Relaxed structures from a DFT study of a free-standing (110) film of 6 cation layers cut from polar orthorhombic (Pca21) HfO2; polar axis c, bare

They can include metastable forms, forms that only their symmetry keeps from distorting, and reference structures, such as a clean host or a free molecule. Many lattices were held, and may come from another functional. Learned potentials proposed many of the starting structures, and made any amorphous part.

A film (12 Hf and 24 O atoms), relaxed in r2SCAN+rVV10:
36
Lattice="5.0381 0 0 0 7.2419 0 0 0 23.4" pbc="T T F"
O 2.904 0.845 7.028
O 0.052 5.24 7.014
O 2.482 5.327 7.179
Hf 1.249 3.65 7.456
Hf 1.325 6.983 7.486
O 0.428 1.745 7.55
O 3.063 3.25 8.307
Hf 3.786 5.203 8.737
Hf 3.753 1.403 8.764
O 5.028 6.893 9.112
O 0.533 4.057 9.216
O 2.49 6.928 9.214
O 0.002 1.796 10.571
O 3.079 4.606 10.612
O 2.513 1.878 10.657
Hf 1.24 0.082 10.903
Hf 1.276 3.536 11.073
O 0.563 5.492 11.476
O 3.083 7.008 11.92
Hf 3.795 1.723 12.324
Hf 3.759 5.176 12.495
O 5.032 3.38 12.74
O 0.56 0.652 12.786
O 2.522 3.463 12.828
O 3.053 1.2 14.182
O 5.009 5.573 14.184
O 2.509 5.607 14.286
Hf 1.234 3.856 14.634
Hf 1.268 0.056 14.66
O 0.544 2.009 15.09
O 2.95 3.513 15.845
Hf 3.768 1.608 15.942
Hf 3.844 5.519 15.912
O 5.002 7.174 16.218
O 2.572 0.019 16.386
O 0.387 4.416 16.37
